Relaxed point defects in SrWN3 (P21/c)

Each is one defect in a periodic cell, named by the atoms that it adds and removes. Nearby atoms may have rearranged, and its site needn't be the most stable one. Unless it was free, the lattice is the bulk crystal's, which may come from another functional.

Sr in place of one N atom (N47Sr17W16, charge +2, atomic moments summing to 0.8 μB), loosely relaxed in r2SCAN+rVV10:
80
Lattice="-6.027 0 -9.4394 7.0988 -10.0485 -0.0069 -7.0988 -10.0485 0.0069" pbc="T T T"
N 0.626 -9.702 -9.106
N -6.429 -9.749 -9.025
N -6.42 -4.8 -9.03
Sr -3.658 -13.802 -8.637
Sr -11.179 -8.256 -8.577
Sr -3.951 -3.435 -8.578
Sr -3.913 -8.509 -8.536
N -8.438 -12.687 -8.053
N -1.385 -12.771 -8.048
N -8.516 -7.798 -8.034
N -1.435 -7.687 -8.037
N -10.372 -10.564 -7.516
W -0.063 -8.951 -7.545
W -7.065 -8.943 -7.49
W -7.088 -3.963 -7.518
N -3.329 -15.874 -7.397
N -3.379 -10.735 -7.419
N -3.207 -5.438 -7.332
N -5.64 -13.469 -7.051
W -7.366 -13.757 -6.813
N -5.733 -8.04 -6.753
W -1.968 -11.526 -6.689
W -9.047 -11.423 -6.681
N 1.273 -8.162 -6.671
N -5.736 -3.126 -6.71
W -1.898 -16.604 -6.648
W -1.913 -6.423 -6.643
N -0.559 -15.281 -6.2
N -7.571 -10.3 -6.19
N -0.598 -10.251 -6.235
N -0.493 -5.307 -5.886
Sr 1.953 -10.929 -5.715
Sr -5.087 -16.027 -5.567
Sr -5.123 -11.241 -5.599
Sr -5.117 -5.877 -5.593
N -2.659 -7.322 -5.228
N -2.596 -2.273 -5.169
N -2.532 -17.434 -5.116
N -2.554 -12.385 -5.148
N -3.644 -7.709 -4.467
N -3.501 -17.915 -4.37
N -3.397 -12.883 -4.278
N -3.377 -2.786 -4.298
Sr -0.939 -14.087 -3.969
Sr -0.809 -8.88 -4.023
Sr -7.984 -9.182 -3.903
Sr -0.929 -4.152 -3.544
N 1.52 -9.951 -3.373
N -5.41 -9.953 -3.309
N -5.396 -14.849 -3.21
N 1.513 -14.743 -3.238
W 2.953 -8.706 -2.861
W -4.108 -8.569 -2.899
N -0.198 -17.109 -2.846
W -3.977 -13.667 -2.703
N -0.285 -6.784 -2.719
W -4.154 -3.537 -2.746
N -7.405 -11.961 -2.64
N -0.519 -11.976 -2.384
N -2.561 -9.169 -2.273
N 4.371 -9.489 -2.123
W 1.112 -16.227 -2.007
N -2.624 -14.58 -1.936
W -6.001 -11.135 -1.924
W 0.972 -11.101 -1.924
W 1.155 -6.11 -1.914
N -2.877 -4.425 -1.875
N -4.542 -7.355 -1.49
N 2.475 -7.448 -1.49
N -4.561 -12.354 -1.416
N 2.337 -12.376 -1.401
Sr -1.987 -17.01 -1.018
Sr -2.068 -6.66 -0.878
Sr 5.003 -11.533 -0.85
Sr -2.444 -10.967 -0.742
Sr -0.821 -13.673 -0.467
N 0.393 -15.705 -0.428
N -6.623 -10.221 -0.434
N 0.529 -10.134 -0.422
N 0.545 -5.301 -0.36

W in place of one Sr atom (N48Sr15W17, charge +2), loosely relaxed in r2SCAN+rVV10:
80
Lattice="-6.027 0 -9.4394 7.0988 -10.0485 -0.0069 -7.0988 -10.0485 0.0069" pbc="T T T"
N -6.501 -4.812 -9.216
N -6.466 -9.776 -9.04
N -6.502 -14.976 -8.916
N 0.816 -9.608 -8.886
Sr -3.868 -3.591 -8.672
Sr -3.939 -13.583 -8.564
Sr -3.977 -8.524 -8.522
Sr -11.032 -8.363 -8.458
N -8.497 -12.85 -7.975
N -1.368 -12.79 -8.043
N -1.448 -7.839 -7.986
N -8.516 -7.786 -7.914
N -3.29 -15.77 -7.559
W -7.093 -4.035 -7.606
N -3.274 -10.695 -7.462
W -7.096 -9.009 -7.467
W -7.079 -14.071 -7.408
N -10.401 -10.676 -7.403
W 0.019 -8.901 -7.385
N -3.125 -5.593 -7.274
N -5.675 -3.258 -6.872
N -5.749 -13.089 -6.825
W -9.026 -11.535 -6.664
W -1.919 -11.545 -6.688
N -5.73 -8.163 -6.689
W -2.007 -16.516 -6.637
W -1.82 -6.543 -6.565
N 1.105 -7.81 -6.333
N -7.607 -10.315 -6.152
N -0.491 -10.289 -6.223
N -7.652 -5.222 -6.216
N -0.298 -5.34 -5.89
Sr 2.027 -11.213 -5.6
Sr -5.035 -11.021 -5.567
Sr -5.091 -5.946 -5.571
N -2.759 -17.293 -5.094
N -2.568 -12.298 -5.12
N -2.526 -7.414 -5.108
N -2.562 -2.301 -5.126
W 1.105 -6.418 -4.916
N -3.88 -17.54 -4.427
N -3.508 -7.778 -4.327
N -3.462 -2.788 -4.3
N -3.384 -12.712 -4.194
N -5.187 -15.032 -3.895
Sr -0.955 -14.108 -3.864
Sr -0.935 -9.322 -3.903
Sr -7.946 -9.057 -3.901
Sr -0.963 -3.817 -3.779
N 0.137 -7.027 -3.459
N 1.574 -14.854 -3.254
N 1.597 -9.868 -3.288
N -5.444 -9.88 -3.217
W -4.109 -13.753 -2.798
W 2.845 -8.476 -2.847
W -4.086 -3.609 -2.757
N -0.283 -16.979 -2.679
N -0.309 -11.935 -2.681
W -4.088 -8.6 -2.749
N -7.536 -11.761 -2.582
N 4.349 -9.17 -2.236
W 1.265 -5.954 -2.105
N -2.719 -4.509 -2.059
N -2.691 -14.482 -2.024
N -2.652 -9.337 -2
W 1.071 -16.137 -1.906
W 1.088 -11.133 -1.92
W -6.057 -11.09 -1.846
N -4.732 -12.416 -1.497
N 2.517 -12.355 -1.42
N -4.614 -7.326 -1.409
N 2.415 -7.222 -1.37
Sr -2.091 -16.653 -0.874
Sr -2.14 -11.596 -0.874
Sr 4.893 -11.327 -0.807
Sr -2.105 -6.682 -0.826
N 0.273 -5.298 -0.715
N 0.474 -10.266 -0.404
N 0.428 -15.364 -0.339
N -6.587 -10.186 -0.301

W in place of one Sr atom (N48Sr15W17, charge +4), loosely relaxed in r2SCAN+rVV10:
80
Lattice="-6.027 0 -9.4394 7.0988 -10.0485 -0.0069 -7.0988 -10.0485 0.0069" pbc="T T T"
N -6.437 -4.831 -9.162
N -6.456 -14.858 -9.018
N -6.617 -9.673 -9.039
N 0.825 -9.713 -8.937
Sr -10.987 -8.622 -8.623
Sr -3.884 -3.492 -8.647
Sr -3.936 -13.474 -8.546
Sr -3.989 -8.561 -8.516
N -1.312 -12.776 -8.073
N -8.514 -12.807 -7.997
N -1.325 -7.839 -7.968
N -8.771 -7.551 -7.812
W -7.106 -4.06 -7.591
W -7.062 -14.015 -7.489
W -7.234 -8.832 -7.501
N -10.475 -10.778 -7.394
N -3.235 -10.714 -7.434
W 0.116 -8.955 -7.418
N -2.811 -5.448 -7.241
N -4.016 -15.619 -6.953
N -5.792 -12.965 -6.898
N -5.829 -8.001 -6.783
W -9.022 -11.516 -6.672
W -1.843 -11.524 -6.696
N -5.714 -3.364 -6.73
W -2.287 -16.394 -6.517
N 1.362 -7.862 -6.481
W -1.602 -6.531 -6.548
N -0.811 -15.268 -6.25
N -0.444 -10.25 -6.185
N -7.675 -10.164 -6.211
N -7.016 -15.508 -6.047
W -5.221 -16.276 -5.638
Sr -5.099 -10.938 -5.637
Sr -4.896 -5.887 -5.6
Sr 2.027 -11.272 -5.518
N -2.468 -12.38 -5.177
N -2.401 -7.366 -5.107
N -2.486 -2.3 -5.114
N -2.866 -17.089 -4.916
N -3.962 -17.615 -4.371
N -3.431 -12.823 -4.421
N -3.375 -7.758 -4.333
N -3.381 -2.78 -4.281
Sr -0.878 -14.172 -3.852
Sr -7.916 -9.024 -3.889
N -5.323 -15.218 -3.762
Sr -0.932 -9.218 -3.809
Sr -0.902 -3.993 -3.835
N -5.469 -9.846 -3.275
N -5.432 -4.825 -3.282
N 1.57 -9.914 -3.218
W -4.124 -13.773 -2.998
W -4.076 -8.602 -2.794
W 2.86 -8.592 -2.774
N -0.274 -16.906 -2.666
N -0.324 -11.986 -2.657
N -7.482 -11.829 -2.74
N -0.267 -7.018 -2.709
W -4.054 -3.572 -2.744
N 4.402 -9.247 -2.216
N -2.784 -14.544 -2.148
W 1.115 -6.127 -2.093
W -6.046 -11.139 -1.965
N -2.749 -9.454 -1.994
N -2.685 -4.408 -1.983
W 1.128 -16.116 -1.923
W 1.014 -11.146 -1.845
N -4.738 -12.501 -1.653
N 2.471 -12.328 -1.408
N 2.395 -7.393 -1.36
N -4.587 -7.343 -1.438
Sr -2.11 -16.648 -0.869
Sr -2.172 -11.677 -0.9
Sr 4.958 -11.451 -0.903
Sr -2.06 -6.61 -0.899
N 0.488 -5.17 -0.611
N 0.53 -15.255 -0.372
N -6.628 -10.345 -0.36
N 0.317 -10.234 -0.362

W in place of one Sr atom (N48Sr15W17, charge -2), loosely relaxed in r2SCAN+rVV10:
80
Lattice="-6.027 0 -9.4394 7.0988 -10.0485 -0.0069 -7.0988 -10.0485 0.0069" pbc="T T T"
N -6.312 -14.781 -9.124
N -6.637 -9.757 -9.072
N -6.389 -4.821 -9.017
N 0.712 -9.796 -8.891
Sr -3.902 -8.363 -8.65
Sr -11.077 -8.545 -8.575
Sr -3.955 -3.55 -8.627
Sr -3.76 -13.735 -8.506
N -1.339 -12.736 -7.954
N -8.663 -7.668 -8.008
N -1.291 -7.635 -8.044
N -8.522 -12.863 -7.89
W -6.834 -13.953 -7.546
W -7.216 -8.932 -7.522
W -7.098 -4.011 -7.491
N -10.456 -10.731 -7.434
N -3.162 -10.466 -7.416
W 0.059 -8.881 -7.386
N -3.276 -5.649 -7.427
N -5.562 -12.865 -6.962
N -3.874 -15.987 -6.901
N -5.779 -8.123 -6.841
W -1.863 -6.406 -6.663
W -2.158 -16.573 -6.587
W -9.066 -11.544 -6.646
W -1.863 -11.396 -6.633
N -5.706 -3.298 -6.616
N 0.909 -7.594 -6.254
N -0.789 -15.241 -6.211
N -7.646 -10.268 -6.208
N -0.417 -10.207 -6.068
N -0.492 -5.08 -6.085
W -5.647 -15.88 -5.854
Sr -5.013 -10.829 -5.657
Sr -5.069 -6.012 -5.627
Sr 2.014 -11.175 -5.527
N -2.613 -12.261 -5.162
N -2.559 -7.258 -5.156
N -2.412 -17.614 -5.124
N -2.591 -2.205 -5.04
N -3.465 -7.827 -4.394
N -3.265 -18.18 -4.332
N -3.504 -12.753 -4.341
N -3.44 -2.719 -4.182
N -5.213 -15.314 -4.06
Sr -0.985 -14.106 -3.889
Sr -0.719 -8.775 -3.91
Sr -7.995 -9.243 -3.762
Sr -0.994 -4.003 -3.805
N -5.46 -4.835 -3.334
N -5.402 -9.912 -3.215
N 1.607 -9.926 -3.235
W -4.244 -13.834 -2.972
W -3.992 -8.658 -2.81
W 3.059 -8.695 -2.779
N -0.413 -6.502 -2.844
N -0.24 -17.03 -2.715
N -7.478 -11.869 -2.659
W -4.13 -3.565 -2.686
N -0.316 -12.059 -2.598
N -2.868 -14.65 -2.217
N -2.54 -9.401 -2.094
W 1.132 -5.966 -2.098
W 1.17 -16.2 -2.003
W -6.029 -11.171 -1.876
W 1.019 -11.144 -1.862
N -2.775 -4.398 -1.887
N 4.397 -9.397 -1.817
N 2.486 -7.295 -1.64
N -4.703 -12.492 -1.545
N -4.539 -7.39 -1.452
N 2.425 -12.366 -1.311
Sr -2.038 -16.663 -0.919
Sr -2.192 -11.634 -0.906
Sr -1.962 -6.566 -0.885
Sr 4.993 -11.53 -0.758
N 0.599 -15.33 -0.476
N 0.355 -10.195 -0.409
N 0.472 -5.413 -0.411
N -6.624 -10.328 -0.31

W in place of one Sr atom (N48Sr15W17, charge +3, atomic moments summing to 0.7 μB), loosely relaxed in r2SCAN+rVV10:
80
Lattice="-6.027 0 -9.4394 7.0988 -10.0485 -0.0069 -7.0988 -10.0485 0.0069" pbc="T T T"
N -6.482 -4.804 -9.223
N -6.471 -9.781 -9.039
N -6.491 -14.966 -8.912
N 0.813 -9.614 -8.892
Sr -3.946 -13.566 -8.567
Sr -3.844 -3.565 -8.64
Sr -3.976 -8.55 -8.529
Sr -11.024 -8.375 -8.455
N -8.486 -12.848 -7.965
N -1.349 -12.782 -8.044
N -1.455 -7.859 -7.993
N -8.515 -7.776 -7.9
N -3.282 -15.753 -7.569
W -7.081 -4.036 -7.604
N -3.272 -10.742 -7.461
W -7.097 -9.004 -7.468
W -7.071 -14.067 -7.4
N -10.404 -10.69 -7.41
W 0.011 -8.91 -7.395
N -3.108 -5.594 -7.274
N -5.669 -3.262 -6.866
N -5.746 -13.089 -6.798
W -1.907 -11.556 -6.684
W -9.023 -11.531 -6.661
N -5.716 -8.182 -6.689
W -2.011 -16.502 -6.635
W -1.81 -6.553 -6.569
N 1.079 -7.818 -6.336
N -0.504 -10.311 -6.228
N -7.647 -5.219 -6.216
N -7.613 -10.299 -6.149
N -0.29 -5.349 -5.891
Sr 2.032 -11.22 -5.592
Sr -5.079 -10.972 -5.583
Sr -5.075 -5.957 -5.573
N -2.779 -17.259 -5.086
N -2.578 -12.353 -5.115
N -2.517 -7.425 -5.113
N -2.562 -2.295 -5.125
W 1.107 -6.421 -4.926
N -3.912 -17.493 -4.436
N -3.435 -12.761 -4.258
N -3.493 -7.782 -4.324
N -3.458 -2.784 -4.298
N -5.245 -15 -3.89
Sr -0.94 -9.323 -3.892
Sr -7.951 -9.031 -3.906
Sr -0.923 -14.184 -3.846
Sr -0.957 -3.804 -3.788
N 0.199 -7.059 -3.453
N 1.59 -14.862 -3.25
N 1.592 -9.865 -3.285
N -5.443 -9.876 -3.224
W 2.829 -8.466 -2.857
W -4.131 -13.742 -2.785
W -4.079 -3.605 -2.755
N -0.287 -16.955 -2.68
N -0.313 -11.955 -2.699
W -4.083 -8.599 -2.746
N -7.53 -11.746 -2.59
N 4.337 -9.154 -2.258
W 1.287 -5.938 -2.104
N -2.704 -4.486 -2.05
N -2.725 -14.487 -2.014
N -2.654 -9.345 -1.995
W 1.08 -16.135 -1.9
W -6.055 -11.076 -1.856
W 1.076 -11.142 -1.927
N -4.731 -12.42 -1.496
N 2.511 -12.349 -1.423
N -4.613 -7.333 -1.403
N 2.402 -7.225 -1.362
Sr -2.078 -16.667 -0.86
Sr -2.115 -11.58 -0.846
Sr 4.887 -11.337 -0.828
Sr -2.131 -6.655 -0.804
N 0.28 -5.282 -0.727
N 0.456 -10.281 -0.41
N 0.433 -15.357 -0.337
N -6.587 -10.183 -0.307

W in place of one Sr atom (N48Sr15W17, charge +1, atomic moments summing to 0.9 μB), loosely relaxed in r2SCAN+rVV10:
80
Lattice="-6.027 0 -9.4394 7.0988 -10.0485 -0.0069 -7.0988 -10.0485 0.0069" pbc="T T T"
N -6.497 -4.82 -9.185
N -6.463 -9.793 -9.037
N -6.497 -14.952 -8.93
N 0.798 -9.615 -8.908
Sr -3.886 -3.612 -8.679
Sr -3.949 -13.564 -8.556
Sr -3.978 -8.513 -8.531
Sr -11.059 -8.354 -8.439
N -8.516 -12.855 -7.977
N -1.358 -12.777 -8.04
N -1.465 -7.827 -7.993
N -8.506 -7.794 -7.914
N -3.251 -15.75 -7.597
W -7.09 -4.028 -7.592
N -3.265 -10.679 -7.457
W -7.093 -9.02 -7.466
W -7.089 -14.075 -7.411
N -10.407 -10.664 -7.393
W 0.007 -8.904 -7.403
N -3.168 -5.612 -7.284
N -5.67 -3.252 -6.858
N -5.764 -13.089 -6.812
W -9.034 -11.537 -6.667
W -1.909 -11.533 -6.681
N -5.727 -8.177 -6.684
W -1.996 -16.512 -6.645
W -1.845 -6.543 -6.574
N 1.114 -7.797 -6.429
N -7.608 -10.322 -6.152
N -0.483 -10.28 -6.192
N -7.646 -5.227 -6.198
N -0.336 -5.347 -5.935
Sr 2.015 -11.2 -5.597
Sr -5.023 -11.03 -5.56
Sr -5.094 -5.963 -5.561
N -2.769 -17.288 -5.116
N -2.567 -12.297 -5.123
N -2.529 -7.397 -5.089
N -2.559 -2.302 -5.127
W 1.116 -6.452 -4.909
N -3.888 -17.551 -4.445
N -3.504 -7.784 -4.304
N -3.461 -2.781 -4.3
N -3.366 -12.723 -4.187
Sr -0.962 -14.113 -3.851
Sr -0.941 -9.294 -3.893
Sr -7.939 -9.056 -3.906
N -5.212 -15.008 -3.847
Sr -0.927 -3.836 -3.804
N 0.125 -7.007 -3.434
N 1.593 -14.853 -3.252
N 1.597 -9.867 -3.282
N -5.449 -9.88 -3.228
W 2.85 -8.472 -2.855
W -4.11 -13.759 -2.79
W -4.068 -3.61 -2.757
N -0.279 -16.97 -2.69
N -0.297 -11.947 -2.681
W -4.088 -8.607 -2.737
N -7.545 -11.761 -2.598
N 4.357 -9.167 -2.248
W 1.269 -5.941 -2.099
N -2.694 -4.505 -2.067
N -2.677 -14.469 -1.997
N -2.656 -9.36 -1.991
W 1.077 -16.138 -1.905
W -6.063 -11.093 -1.859
W 1.095 -11.138 -1.919
N -4.742 -12.415 -1.493
N 2.529 -12.355 -1.417
N -4.617 -7.33 -1.393
N 2.421 -7.229 -1.379
Sr -2.09 -16.642 -0.876
Sr -2.148 -11.633 -0.888
Sr 4.906 -11.323 -0.811
Sr -2.103 -6.666 -0.821
N 0.282 -5.322 -0.678
N 0.479 -10.277 -0.401
N 0.431 -15.352 -0.349
N -6.589 -10.189 -0.317

W in place of one Sr atom (N48Sr15W17, charge -1, atomic moments summing to 0.9 μB), loosely relaxed in r2SCAN+rVV10:
80
Lattice="-6.027 0 -9.4394 7.0988 -10.0485 -0.0069 -7.0988 -10.0485 0.0069" pbc="T T T"
N -6.332 -14.814 -9.096
N -6.638 -9.747 -9.072
N -6.382 -4.83 -9.02
N 0.749 -9.734 -8.881
Sr -3.939 -8.39 -8.665
Sr -11.064 -8.492 -8.554
Sr -3.944 -3.551 -8.624
Sr -3.787 -13.699 -8.523
N -1.343 -12.752 -7.964
N -1.353 -7.679 -8.036
N -8.654 -7.642 -7.992
N -8.515 -12.879 -7.878
W -6.844 -13.975 -7.523
W -7.217 -8.931 -7.518
W -7.085 -4.01 -7.499
N -10.44 -10.712 -7.445
N -3.16 -10.503 -7.442
W 0.029 -8.868 -7.391
N -3.284 -5.634 -7.373
N -5.588 -12.866 -6.952
N -3.831 -15.905 -6.924
N -5.775 -8.137 -6.832
W -2.126 -16.544 -6.572
W -9.061 -11.538 -6.65
W -1.871 -11.424 -6.638
W -1.881 -6.428 -6.639
N -5.7 -3.266 -6.648
N 1.03 -7.647 -6.375
N -0.727 -15.253 -6.192
N -7.643 -10.267 -6.204
N -0.454 -10.188 -6.086
N -0.447 -5.166 -6.085
W -5.569 -15.902 -5.865
Sr -5.017 -10.829 -5.653
Sr -5.109 -6.019 -5.607
Sr 2.019 -11.156 -5.537
N -2.615 -12.276 -5.159
N -2.552 -7.323 -5.163
N -2.433 -17.576 -5.118
N -2.592 -2.203 -5.053
N -3.479 -7.832 -4.384
N -3.274 -18.17 -4.339
N -3.507 -12.754 -4.335
N -3.448 -2.713 -4.199
N -5.197 -15.316 -4.073
Sr -0.985 -14.107 -3.87
Sr -0.742 -8.824 -3.871
Sr -8 -9.241 -3.766
Sr -0.985 -3.996 -3.816
N -5.463 -4.832 -3.318
N -5.411 -9.913 -3.21
N 1.603 -9.922 -3.242
W -4.245 -13.834 -2.967
N -0.4 -6.517 -2.862
W -4.006 -8.656 -2.797
W 3.055 -8.693 -2.78
N -0.237 -17.03 -2.714
W -4.125 -3.56 -2.698
N -0.329 -12.042 -2.601
N -7.482 -11.858 -2.65
N -2.879 -14.65 -2.199
N -2.561 -9.405 -2.082
W 1.132 -5.963 -2.108
W 1.164 -16.196 -1.99
W -6.035 -11.162 -1.865
W 1.015 -11.14 -1.868
N -2.762 -4.38 -1.901
N 4.395 -9.394 -1.821
N 2.479 -7.296 -1.641
N -4.718 -12.488 -1.547
N -4.536 -7.38 -1.445
N 2.423 -12.36 -1.327
Sr -2.045 -16.68 -0.918
Sr -2.201 -11.633 -0.892
Sr -1.963 -6.554 -0.894
Sr 4.977 -11.542 -0.77
N 0.583 -15.343 -0.456
N 0.349 -10.188 -0.414
N 0.479 -5.408 -0.421
N -6.618 -10.297 -0.3

W in place of one N atom (N47Sr16W17, charge +1), loosely relaxed in r2SCAN+rVV10:
80
Lattice="-6.027 0 -9.4394 7.0988 -10.0485 -0.0069 -7.0988 -10.0485 0.0069" pbc="T T T"
N 0.644 -9.735 -9.11
N -6.426 -4.797 -9.057
N -6.396 -9.686 -8.967
Sr -11.174 -8.276 -8.58
Sr -3.91 -3.541 -8.578
Sr -3.83 -13.54 -8.521
Sr -3.971 -8.512 -8.529
N -1.491 -7.824 -8.069
N -1.348 -12.764 -7.976
N -8.685 -12.526 -7.985
N -8.525 -7.723 -7.995
W -7.216 -13.739 -7.672
W -0.047 -8.973 -7.548
N -3.419 -5.721 -7.52
W -7.083 -4.013 -7.503
N -3.36 -15.75 -7.439
W -7.077 -8.901 -7.436
N -3.31 -10.731 -7.323
N -10.446 -10.38 -7.323
N -5.686 -13.182 -6.896
W -1.95 -6.418 -6.811
N -5.707 -8.08 -6.67
N 1.228 -8.047 -6.739
N -5.718 -3.222 -6.673
W -2.009 -16.576 -6.629
W -1.896 -11.524 -6.603
W -9.112 -11.311 -6.599
N -0.59 -5.118 -6.449
N -0.518 -10.256 -6.182
N -7.676 -5.292 -6.194
N -7.572 -10.208 -6.136
Sr -5.223 -15.884 -5.69
Sr -5.129 -11.115 -5.568
Sr 1.971 -11.033 -5.621
Sr -5.061 -5.949 -5.554
N -2.495 -7.173 -5.204
N -2.733 -17.448 -5.137
N -2.615 -2.134 -5.081
N -2.409 -12.351 -5.002
N -3.669 -17.996 -4.395
N -3.41 -7.665 -4.396
N -3.477 -2.66 -4.253
N -3.198 -12.9 -4.117
Sr -0.779 -14.137 -4
Sr -0.846 -8.832 -3.994
Sr -0.93 -4.022 -3.952
Sr -8.038 -9.172 -3.889
N -5.367 -9.846 -3.296
N -5.265 -14.816 -3.247
N 1.639 -14.788 -3.203
N 1.385 -10.144 -3.237
N -0.264 -17.027 -2.896
W 2.832 -8.814 -2.874
W -4.003 -8.511 -2.867
N -0.291 -6.674 -2.869
N -7.321 -11.914 -2.745
W -4.036 -3.545 -2.73
W -3.877 -13.695 -2.603
N 4.295 -9.521 -2.133
N -2.536 -9.206 -2.129
W 1.014 -16.183 -1.992
W -5.95 -11.088 -1.965
W 1.13 -6.069 -1.991
N -2.617 -4.341 -2.004
N -0.401 -12.56 -1.879
W 0.987 -11.304 -1.74
N -2.594 -14.588 -1.52
N -4.542 -12.351 -1.451
N 2.36 -7.496 -1.549
N -4.58 -7.261 -1.535
N 2.531 -12.333 -1.319
Sr -2.119 -17.185 -1.009
Sr 5.079 -11.618 -0.88
Sr -2.051 -6.541 -0.908
W -0.861 -14.165 -0.763
Sr -2.275 -11.13 -0.645
N -6.598 -10.219 -0.455
N 0.453 -10.239 -0.365
N 0.499 -5.283 -0.435
N 0.181 -15.754 -0.35

W in place of one N atom (N47Sr16W17, charge +3), loosely relaxed in r2SCAN+rVV10:
80
Lattice="-6.027 0 -9.4394 7.0988 -10.0485 -0.0069 -7.0988 -10.0485 0.0069" pbc="T T T"
N 0.653 -9.739 -9.119
N -6.433 -4.781 -9.079
N -6.397 -9.708 -8.948
Sr -11.147 -8.353 -8.554
Sr -3.959 -3.514 -8.573
Sr -3.782 -13.558 -8.529
Sr -3.97 -8.532 -8.519
N -1.486 -7.831 -8.064
N -1.345 -12.743 -7.98
N -8.541 -7.762 -8.003
N -8.724 -12.577 -7.908
W -7.291 -13.794 -7.646
W -0.045 -8.986 -7.555
N -3.362 -5.7 -7.564
W -7.092 -4.006 -7.521
N -3.383 -15.794 -7.445
W -7.096 -8.921 -7.425
N -3.322 -10.741 -7.316
N -10.481 -10.422 -7.279
N -5.742 -13.197 -7.012
N 1.227 -8.049 -6.755
W -1.936 -6.425 -6.804
N -5.73 -8.091 -6.664
N -5.72 -3.249 -6.674
W -2.016 -16.593 -6.644
W -1.904 -11.526 -6.599
W -9.141 -11.319 -6.545
N -0.593 -5.106 -6.365
N -0.526 -10.258 -6.188
N -7.683 -5.31 -6.242
N -7.613 -10.207 -6.106
Sr -5.215 -15.927 -5.662
Sr -5.157 -11.12 -5.595
Sr 1.923 -11.071 -5.595
Sr -5.04 -5.933 -5.649
N -2.541 -7.181 -5.221
N -2.705 -17.421 -5.107
N -2.424 -12.372 -5.007
N -2.619 -2.148 -5.023
N -3.667 -17.946 -4.379
N -3.44 -7.675 -4.405
N -3.496 -2.664 -4.214
N -3.144 -12.966 -4.108
Sr -0.836 -14.289 -4.04
Sr -0.852 -8.822 -4.015
Sr -8.002 -9.092 -3.86
Sr -0.944 -4.052 -3.888
N -5.366 -9.87 -3.318
N -5.448 -4.809 -3.321
N -5.271 -14.797 -3.241
N 1.384 -10.12 -3.224
W 2.834 -8.788 -2.873
W -4.008 -8.549 -2.88
N -0.298 -6.667 -2.863
N -0.277 -16.943 -2.726
N -7.313 -11.936 -2.721
W -4.069 -3.552 -2.713
W -3.875 -13.699 -2.603
N -2.542 -9.256 -2.162
N 4.3 -9.485 -2.138
W 1.146 -16.133 -2.019
W -5.945 -11.099 -1.962
W 1.129 -6.066 -1.99
N -2.666 -4.35 -1.987
N -0.4 -12.551 -1.933
W 0.994 -11.268 -1.761
N -2.522 -14.619 -1.575
N -4.527 -12.364 -1.452
N 2.36 -7.491 -1.531
N -4.576 -7.301 -1.515
N 2.5 -12.338 -1.332
Sr -2.184 -17.179 -0.981
Sr 5.076 -11.588 -0.883
Sr -2.044 -6.56 -0.89
W -0.881 -14.066 -0.825
Sr -2.268 -11.139 -0.604
N 0.59 -15.163 -0.475
N -6.584 -10.222 -0.459
N 0.417 -10.285 -0.357
N 0.501 -5.274 -0.44

W in place of one N atom (N47Sr16W17, charge +5), loosely relaxed in r2SCAN+rVV10:
80
Lattice="-6.027 0 -9.4394 7.0988 -10.0485 -0.0069 -7.0988 -10.0485 0.0069" pbc="T T T"
N 0.644 -9.718 -9.135
N -6.412 -4.775 -9.084
N -6.377 -9.664 -8.959
Sr -11.16 -8.343 -8.569
Sr -3.992 -3.496 -8.553
Sr -3.771 -13.574 -8.508
Sr -3.947 -8.483 -8.526
N -1.358 -12.75 -7.987
N -8.548 -7.764 -8.029
N -1.462 -7.798 -8.039
N -8.657 -12.641 -7.856
W -7.268 -13.833 -7.592
W -0.05 -9.005 -7.543
N -3.295 -5.647 -7.52
W -7.098 -4.009 -7.534
N -3.408 -15.805 -7.444
N -3.313 -10.719 -7.353
N -10.423 -10.483 -7.387
W -7.095 -8.893 -7.43
N -5.789 -13.052 -7.054
W -1.905 -6.428 -6.762
W -2.022 -16.599 -6.669
N -5.731 -8.069 -6.67
N 1.255 -8.133 -6.728
N -5.749 -3.243 -6.657
W -1.92 -11.53 -6.619
W -9.118 -11.332 -6.544
N -7.69 -5.32 -6.273
N -0.465 -5.16 -6.346
N -0.535 -10.281 -6.189
N -7.619 -10.197 -6.131
Sr -5.158 -16.052 -5.583
Sr -5.135 -11.023 -5.603
Sr 1.929 -11.034 -5.632
Sr -5.033 -5.911 -5.63
N -2.536 -7.176 -5.192
N -2.687 -17.444 -5.13
N -2.5 -12.359 -5.03
N -2.628 -2.106 -5.007
N -3.628 -17.987 -4.393
N -3.457 -7.661 -4.397
N -3.508 -2.62 -4.21
Sr -0.836 -14.297 -4.103
N -3.13 -12.993 -4.107
Sr -0.861 -8.836 -4
Sr -8.006 -9.13 -3.875
Sr -0.898 -4.063 -3.866
N 1.619 -14.808 -3.278
N -5.37 -9.862 -3.307
N -5.289 -14.8 -3.242
N 1.392 -10.133 -3.227
W 2.858 -8.797 -2.877
W -4.035 -8.525 -2.875
N -0.236 -16.953 -2.829
N -0.28 -6.684 -2.847
N -7.306 -11.93 -2.727
W -4.068 -3.519 -2.711
W -3.906 -13.696 -2.622
N 4.31 -9.516 -2.142
N -2.568 -9.214 -2.148
W 1.113 -16.131 -2.025
W -5.943 -11.103 -1.959
W 1.145 -6.081 -1.98
N -2.669 -4.327 -2
N -2.502 -14.72 -1.686
N -0.492 -12.504 -1.727
W 1.028 -11.241 -1.747
N 2.399 -7.496 -1.543
N -4.609 -7.268 -1.514
N -4.518 -12.383 -1.446
N 2.505 -12.308 -1.308
Sr -2.103 -17.263 -0.995
W -0.93 -14.103 -0.924
Sr 5.103 -11.598 -0.871
Sr -2.045 -6.547 -0.9
Sr -2.4 -11.014 -0.547
N -6.593 -10.22 -0.463
N 0.381 -15.308 -0.424
N 0.351 -10.269 -0.388
N 0.526 -5.288 -0.427
